Relaxed structures: amorphous La0.6Zr0.4O1.7 on 4H-SiC

The learned potential PET-MAD made the insulator by melting and quenching. DFT then relaxed each cell, the stacks only partly.

A periodic stack with two interfaces, and hydrogen caps where the channel is cut (C120H24La20O68Si120Zr13), relaxed in r2SCAN:
365
Lattice="9.2284 5.328 0 -9.2284 5.328 0 0 0 45.4408" pbc="T T T"
Si -1.535 2.597 0.004
Si 1.552 2.679 0.033
Si -6.122 5.335 -0.003
Si 3.079 5.325 0.019
Si 0.052 5.358 0.017
Si -1.452 8.003 0.021
Si 4.603 2.662 0.088
Si -3.063 5.29 0.053
C 0.02 1.77 0.63
C -4.604 4.426 0.631
C -1.505 4.417 0.589
C 1.555 4.446 0.648
C 4.608 4.432 0.65
C -7.67 4.457 0.598
C -3.043 7.106 0.603
C 3.089 7.097 0.62
C 6.149 7.067 0.617
C -1.5 9.783 0.575
C -6.143 7.099 0.658
C 0.043 7.117 0.653
Si 0.003 1.77 2.508
Si -7.69 4.444 2.494
Si -4.616 4.434 2.514
Si -1.53 4.431 2.502
Si 1.541 4.442 2.523
Si 4.61 4.442 2.528
Si 7.703 4.447 2.491
Si -6.153 7.101 2.529
Si -3.069 7.104 2.516
Si 0.011 7.107 2.523
Si 3.078 7.102 2.505
Si 6.15 7.094 2.502
C -1.538 0.888 3.142
C 1.538 0.888 3.142
C -6.152 3.552 3.142
C -3.076 3.552 3.142
C 0 3.552 3.142
C 3.076 3.552 3.142
C 6.152 3.552 3.142
C -4.614 6.216 3.142
C -1.538 6.216 3.142
C 1.538 6.216 3.142
C 4.614 6.216 3.142
C 0 8.88 3.142
Si -1.538 0.888 5.036
Si 1.538 0.888 5.036
Si -6.152 3.552 5.036
Si -3.076 3.552 5.036
Si 0 3.552 5.036
Si 3.076 3.552 5.036
Si 6.152 3.552 5.036
Si -4.614 6.216 5.036
Si -1.538 6.216 5.036
Si 1.538 6.216 5.036
Si 4.614 6.216 5.036
Si 0 8.88 5.036
C -3.076 1.776 5.666
C 0 1.776 5.666
C 3.076 1.776 5.666
C -7.69 4.44 5.666
C -4.614 4.44 5.666
C -1.538 4.44 5.666
C 1.538 4.44 5.666
C 4.614 4.44 5.666
C 7.69 4.44 5.666
C -3.076 7.104 5.666
C 0 7.104 5.666
C 3.076 7.104 5.666
Si -3.076 1.776 7.554
Si 0 1.776 7.554
Si 3.076 1.776 7.554
Si -7.69 4.44 7.554
Si -4.614 4.44 7.554
Si -1.538 4.44 7.554
Si 1.538 4.44 7.554
Si 4.614 4.44 7.554
Si 7.69 4.44 7.554
Si -3.076 7.104 7.554
Si 0 7.104 7.554
Si 3.076 7.104 7.554
C 0 0 8.178
C -4.614 2.664 8.178
C -1.538 2.664 8.178
C 1.538 2.664 8.178
C 4.614 2.664 8.178
C -6.152 5.328 8.178
C -3.076 5.328 8.178
C 0 5.328 8.178
C 3.076 5.328 8.178
C 6.152 5.328 8.178
C -1.538 7.992 8.178
C 1.538 7.992 8.178
Si 0 0 10.071
Si -4.614 2.664 10.071
Si -1.538 2.664 10.071
Si 1.538 2.664 10.071
Si 4.614 2.664 10.071
Si -6.152 5.328 10.071
Si -3.076 5.328 10.071
Si 0 5.328 10.071
Si 3.076 5.328 10.071
Si 6.152 5.328 10.071
Si -1.538 7.992 10.071
Si 1.538 7.992 10.071
C -3.076 1.776 10.702
C 0 1.776 10.702
C 3.076 1.776 10.702
C -7.69 4.44 10.702
C -4.614 4.44 10.702
C -1.538 4.44 10.702
C 1.538 4.44 10.702
C 4.614 4.44 10.702
C 7.69 4.44 10.702
C -3.076 7.104 10.702
C 0 7.104 10.702
C 3.076 7.104 10.702
H -3.076 1.776 11.772
H 0 1.776 11.772
H 3.076 1.776 11.772
H -7.69 4.44 11.772
H -4.614 4.44 11.772
H -1.538 4.44 11.772
H 1.538 4.44 11.772
H 4.614 4.44 11.772
H 7.69 4.44 11.772
H -3.076 7.104 11.772
H 0 7.104 11.772
H 3.076 7.104 11.772
H -3.076 1.776 15.632
H 0 1.776 15.632
H 3.076 1.776 15.632
H -7.69 4.44 15.632
H -4.614 4.44 15.632
H -1.538 4.44 15.632
H 1.538 4.44 15.632
H 4.614 4.44 15.632
H 7.69 4.44 15.632
H -3.076 7.104 15.632
H 0 7.104 15.632
H 3.076 7.104 15.632
C -3.076 1.776 16.702
C 0 1.776 16.702
C 3.076 1.776 16.702
C -7.69 4.44 16.702
C -4.614 4.44 16.702
C -1.538 4.44 16.702
C 1.538 4.44 16.702
C 4.614 4.44 16.702
C 7.69 4.44 16.702
C -3.076 7.104 16.702
C 0 7.104 16.702
C 3.076 7.104 16.702
Si 0 0 17.333
Si -4.614 2.664 17.333
Si -1.538 2.664 17.333
Si 1.538 2.664 17.333
Si 4.614 2.664 17.333
Si -6.152 5.328 17.333
Si -3.076 5.328 17.333
Si 0 5.328 17.333
Si 3.076 5.328 17.333
Si 6.152 5.328 17.333
Si -1.538 7.992 17.333
Si 1.538 7.992 17.333
C 0 0 19.227
C -4.614 2.664 19.227
C -1.538 2.664 19.227
C 1.538 2.664 19.227
C 4.614 2.664 19.227
C -6.152 5.328 19.227
C -3.076 5.328 19.227
C 0 5.328 19.227
C 3.076 5.328 19.227
C 6.152 5.328 19.227
C -1.538 7.992 19.227
C 1.538 7.992 19.227
Si -3.076 1.776 19.85
Si 0 1.776 19.85
Si 3.076 1.776 19.85
Si -7.69 4.44 19.85
Si -4.614 4.44 19.85
Si -1.538 4.44 19.85
Si 1.538 4.44 19.85
Si 4.614 4.44 19.85
Si 7.69 4.44 19.85
Si -3.076 7.104 19.85
Si 0 7.104 19.85
Si 3.076 7.104 19.85
C -3.076 1.776 21.738
C 0 1.776 21.738
C 3.076 1.776 21.738
C -7.69 4.44 21.738
C -4.614 4.44 21.738
C -1.538 4.44 21.738
C 1.538 4.44 21.738
C 4.614 4.44 21.738
C 7.69 4.44 21.738
C -3.076 7.104 21.738
C 0 7.104 21.738
C 3.076 7.104 21.738
Si -1.538 0.888 22.369
Si 1.538 0.888 22.369
Si -6.152 3.552 22.369
Si -3.076 3.552 22.369
Si 0 3.552 22.369
Si 3.076 3.552 22.369
Si 6.152 3.552 22.369
Si -4.614 6.216 22.369
Si -1.538 6.216 22.369
Si 1.538 6.216 22.369
Si 4.614 6.216 22.369
Si 0 8.88 22.369
C -1.538 0.888 24.262
C 1.538 0.888 24.262
C -6.152 3.552 24.262
C -3.076 3.552 24.262
C 0 3.552 24.262
C 3.076 3.552 24.262
C 6.152 3.552 24.262
C -4.614 6.216 24.262
C -1.538 6.216 24.262
C 1.538 6.216 24.262
C 4.614 6.216 24.262
C 0 8.88 24.262
Si -1.557 4.432 24.838
Si 1.545 4.434 24.81
Si 0.001 7.122 24.831
Si -0.009 1.761 24.897
Si -4.625 4.447 24.903
Si 4.619 4.441 24.914
Si 7.679 4.442 24.926
Si -6.158 7.098 24.932
Si -3.086 7.114 24.915
Si 3.088 7.105 24.901
Si 6.152 7.098 24.913
Si 1.542 9.764 24.928
C 1.51 4.437 26.688
C -0.005 7.123 26.734
C -3.088 1.787 26.794
C -0.038 1.758 26.765
C -1.58 4.446 26.769
C 4.595 4.436 26.799
C 7.664 4.438 26.82
C -4.638 4.458 26.784
C -3.092 7.122 26.803
C 3.089 7.091 26.786
C 1.525 9.741 26.84
C 3.039 1.783 26.859
Si -0.032 5.341 26.878
Si -4.61 2.686 27.416
Si -1.553 2.66 27.447
Si 1.447 2.678 27.378
Si 3.044 5.303 27.375
Si -3.117 5.362 27.415
Si 1.557 7.938 27.446
Si 4.602 2.681 27.494
Si -6.178 5.314 27.485
Si 6.119 5.344 27.478
Si 9.204 5.317 27.453
Si -1.543 7.988 27.453
O -1.531 2.811 29.044
O 1.249 2.925 28.97
O 2.796 5.16 28.969
O -3.15 5.333 29.043
O 1.516 7.698 29.049
O -1.351 7.854 29.045
O -0.01 0.011 29.08
O 4.612 2.677 29.123
O -4.621 2.802 29.059
O 6.053 5.425 29.102
O -6.137 5.273 29.157
La 0.321 5.146 30.007
Zr -4.434 4.509 30.366
La 2.681 2.108 30.499
La -1.579 1.088 30.619
La 3.893 6.335 30.56
La 0.926 9.188 30.732
La -2.78 7.943 30.867
O -1.476 5.968 31.3
O -4.742 6.162 31.541
O 1.055 0.782 31.646
O 1.787 5.83 31.575
O 3.382 8.658 31.621
O -1.152 9.4 31.659
O -3.257 3.559 31.805
O -0.159 3.583 31.756
O 5.329 5.189 31.89
Zr -1.582 4.647 32.731
O 2.354 3.002 32.83
O -1.396 1.295 33.02
Zr 0.454 1.964 33.213
Zr -4.755 3.319 33.386
O -3.153 7.834 33.573
La 6.501 4.893 33.774
La 1.694 5.173 33.762
O -0.461 6.059 33.922
La -5.295 6.987 33.871
O -3.106 4.595 34.236
O -0.473 3.5 34.402
O -5.76 4.677 34.429
O 2.942 7.25 34.385
O 5.572 7.328 34.564
O 1.163 1.029 34.842
La -1.993 6.887 35.399
La 1.321 9.354 35.361
O 4.665 4.893 35.501
Zr -2.117 3.087 35.551
O -1.004 8.989 35.776
O 2.215 3.414 35.902
Zr 4.063 6.836 36.142
O -4.494 7.134 36.11
O -1.036 1.746 36.669
O -2.176 4.717 36.787
Zr 1.079 2.071 36.902
La -4.766 4.878 36.868
O 2.77 8.32 36.937
O -3.737 2.633 37.022
Zr 3.998 3.626 37.003
O -7.464 5.547 37.289
O 3.676 5.613 37.821
La 7.476 4.804 37.904
O 5.613 3.368 38.246
O 2.805 2.642 38.479
O 0.227 3.045 38.559
La -2.158 3.267 38.895
O -4.527 4.894 39.056
O 6.294 6.366 39.244
La 1.925 9.423 39.224
O -0.282 9.464 39.328
Zr 4.297 6.223 39.745
La -4.463 7.122 39.857
Zr 1.495 3.366 40.153
O 3.161 7.715 40.426
O 3.04 4.832 40.619
O 0.41 4.919 40.84
O -2.705 3.01 41.147
O -6.704 5.199 41.134
O 0.32 2.09 41.307
O -2.979 5.932 41.376
O 3.047 2.519 41.495
O -3.433 8.615 41.521
O 4.99 5.931 41.613
La -4.766 4.022 42.065
La 7.245 6.126 42.099
La 1.673 6.536 42.239
La -1.169 4.222 42.395
Zr 4.196 4.228 42.387
Zr 1.718 1.105 42.573
Zr -2.946 7.216 42.912
O 0.147 0.167 43.684
O -1.575 2.445 43.813
O 6.036 5.079 43.798
O -3.064 5.31 43.837
O 3.07 5.257 43.786
O -6.101 5.432 43.791
O 0.165 5.464 43.824
O -1.367 7.933 43.803
O 1.612 8.04 43.796
O 4.603 7.989 43.796
O 1.607 2.678 43.854
O -4.609 7.99 43.852
Si 0.046 0.027 45.35
Si 6.141 5.281 45.417
Si 1.575 8.015 45.419
Si 4.624 7.969 45.409
